Relaxed structures: In0.3125Al0.6875As/AlAs0.6875Sb0.3125 on AlAs0.6875Sb0.3125(001)

Each layer is strained to the substrate's lattice, and an alloy is one quasirandom cell.

A superlattice of the two layers (Al39As42In9Sb6), relaxed in r2SCAN:
96
Lattice="8.2321 0 0 0 8.2321 0 0 0 34.7449" pbc="T T T"
Al 4.067 4.141 0.742
In 0.031 8.214 0.701
In 4.086 8.203 0.68
In 0.054 4.13 0.771
As 6.072 4.216 2.164
As 6.17 8.138 2.232
As 2.167 4.118 2.321
As 2.065 0 2.351
Al 6.158 6.161 3.65
Al 2.077 2.063 3.712
In 6.154 2.077 3.677
Al 2.075 6.171 3.706
As 4.141 6.178 5.078
As 8.208 6.165 5.051
As 0.087 2.063 5.165
As 4.026 2.055 5.199
Al 4.123 4.148 6.495
Al 8.226 4.145 6.488
Al 4.124 8.2 6.503
Al 8.224 8.2 6.495
As 2.058 4.227 7.823
As 2.067 8.124 7.846
As 6.163 0.001 7.913
As 6.175 4.115 7.892
In 2.08 2.072 9.31
Al 6.158 2.07 9.308
Al 2.073 6.162 9.305
Al 6.16 6.163 9.298
As 0.007 6.179 10.623
As 8.131 2.05 10.741
As 4.11 6.082 10.706
As 4.223 2.15 10.826
Al 4.128 4.154 12.25
In 8.224 4.153 12.264
In 0.007 8.192 12.286
In 4.116 8.195 12.276
As 2.162 4.12 13.749
As 6.072 4.239 13.745
As 2.064 0.002 13.904
As 6.174 8.116 13.861
Al 2.078 2.111 15.2
In 6.155 2.09 15.245
Al 2.078 6.126 15.201
Al 6.157 6.146 15.278
As 0.03 6.122 16.609
As 4.087 6.14 16.647
As 0.12 2.108 16.686
As 3.993 2.093 16.725
Al 0.114 8.213 17.955
Al 4.001 8.214 17.991
Al 0.031 4.135 18.103
Al 4.088 4.135 18.112
Sb 6.181 8.228 19.446
As 2.059 4.138 19.525
As 6.174 4.124 19.478
As 2.05 8.21 19.464
Al 2.056 2.037 20.848
Al 6.175 2.149 20.946
Al 2.064 6.196 20.897
Al 6.167 6.086 20.968
As 0.032 2.052 22.274
As 4.083 2.052 22.279
As 0.026 6.182 22.297
As 4.089 6.182 22.338
Al 0.101 4.112 23.629
Al 0.006 0.007 23.69
Al 4.111 0.03 23.726
Al 4.007 4.09 23.669
As 2.038 0.023 25.11
As 6.196 0.037 25.105
As 2.032 4.088 25.117
Sb 6.191 4.095 25.14
Al 1.965 2.063 26.55
Al 2.045 6.164 26.45
Al 6.18 6.3 26.567
Al 6.289 1.948 26.666
As 0.049 2.045 28.122
Sb 4.089 2.05 28.101
Sb 0.038 6.185 28.13
Sb 4.074 6.173 28.109
Al 0.125 0.103 29.638
Al 0.003 4.013 29.638
Al 3.974 0.003 29.699
Al 4.12 4.101 29.726
Sb 6.17 0.015 31.129
As 2.04 4.085 31.069
As 6.196 4.085 31.084
As 2.044 0.026 31.183
Al 2.072 2.099 32.546
Al 2.048 6.131 32.474
Al 6.151 2.17 32.625
Al 6.175 6.048 32.575
As 0.019 2.088 33.903
As 4.072 6.041 33.91
As 0.033 6.138 33.863
As 4.086 2.184 33.992
